Relaxed surfaces of SnSiO4 (Cmcm)

Miller indices refer to the conventional cell with roughly a = 5.4 Å, b = 8.2 Å, c = 6.4 Å. A slab's termination, or an adsorbate's site, needn't be the most stable one. Unless it was free, the lattice is the bulk crystal's, which may come from another functional.

A (110) slab (24 O, 6 Si and 6 Sn atoms), relaxed in PBEsol:
36
Lattice="4.8037 0 0 0 6.5807 0 0 0 26.4043" pbc="T T F"
O 3.638 1.645 7.528
O 1.116 3.608 7.744
O 1.116 6.264 7.744
O 3.314 4.936 8.233
Si 1.676 4.936 8.47
Sn 4.256 0.175 8.646
Sn 4.256 3.115 8.646
O 0.508 1.645 9.859
O 0.734 4.936 9.929
O 2.758 0.245 9.975
O 2.758 3.046 9.975
Si 2.066 1.645 10.42
Si 0.588 4.936 11.609
O 4.651 3.562 11.996
O 4.651 6.31 11.996
O 2.318 1.645 12.084
O 2.107 4.936 12.292
Sn 3.088 0 13.202
Sn 3.088 3.29 13.202
O 4.07 1.645 14.112
O 3.859 4.936 14.32
O 1.525 0.271 14.408
O 1.525 3.019 14.408
Si 0.784 1.645 14.795
Si 4.111 4.936 15.984
O 3.418 3.535 16.429
O 3.418 6.336 16.429
O 0.639 1.645 16.475
O 0.865 4.936 16.545
Sn 1.92 3.465 17.758
Sn 1.92 6.406 17.758
Si 4.501 1.645 17.935
O 2.862 1.645 18.171
O 0.256 0.317 18.661
O 0.256 2.973 18.661
O 2.538 4.936 18.876

A (111) slab (48 O, 12 Si and 12 Sn atoms), relaxed in PBEsol with the first 30 atoms held:
72
Lattice="8.1475 0 0 -2.023 9.3921 0 0 0 25.4017" pbc="T T F"
O -0.029 3.94 10.739
O -1.041 8.636 10.739
Sn 2.658 0.572 10.847
Sn 1.646 5.268 10.847
O 4.333 1.9 10.955
O 3.321 6.596 10.955
Si -0.021 2.337 11.222
Si -1.032 7.033 11.222
O 1.494 1.968 11.612
O 5.037 4.353 11.636
O 0.482 6.664 11.612
O 4.026 9.049 11.636
O 7.202 2.152 12.606
O 6.19 6.848 12.606
Sn 5.315 1.145 12.701
Sn 4.304 5.841 12.701
O 3.429 0.137 12.796
O 2.418 4.833 12.796
O 0.989 0.322 13.789
O 4.582 2.633 13.766
O -0.022 5.018 13.789
O 3.57 7.329 13.766
Si 1.492 4.649 14.18
Si 0.481 9.345 14.18
O 6.298 0.389 14.446
O 5.286 5.085 14.446
Sn -0.175 1.717 14.554
Sn -1.186 6.413 14.554
O 1.501 3.045 14.663
O 0.489 7.741 14.663
O 2.327 6.463 6.574
O 5.581 8.846 7.094
O 5.037 5.914 7.231
Sn 3.945 7.548 7.265
O -0.128 5.118 7.369
O 2.577 9.129 7.374
Si 1.067 6.224 7.599
O 0.271 7.718 7.724
Si 1.26 8.893 8.238
Sn 6.343 5.105 8.435
O 2.172 0.637 8.77
Sn -1.995 9.298 8.919
O 5.416 3.527 9.122
O 1.717 6.108 9.054
O 4.408 8.15 9.232
O 7.574 1.466 9.931
O 6.421 6.371 9.937
O 1.91 8.666 9.885
O 2.886 3.904 10.048
Si 4.389 3.512 10.415
Si 3.402 8.136 10.494
Si 4.194 8.242 14.908
Si 5.23 3.474 14.987
O 6.733 3.082 15.354
O 3.198 0.614 15.465
O 2.045 5.519 15.471
O 5.686 7.712 15.516
O 3.188 8.228 16.17
O 7.902 0.878 16.348
O 4.203 3.459 16.279
Sn 1.444 7.08 16.483
O -0.701 6.349 16.631
Sn 3.277 1.881 16.967
Si 6.336 7.485 17.164
O -0.822 8.66 17.677
Si 0.405 0.761 17.803
O 1.6 1.867 18.033
O 5.019 7.249 18.027
Sn 3.651 8.83 18.136
O 4.582 1.072 18.171
O 2.015 7.532 18.308
O 7.292 0.523 18.828
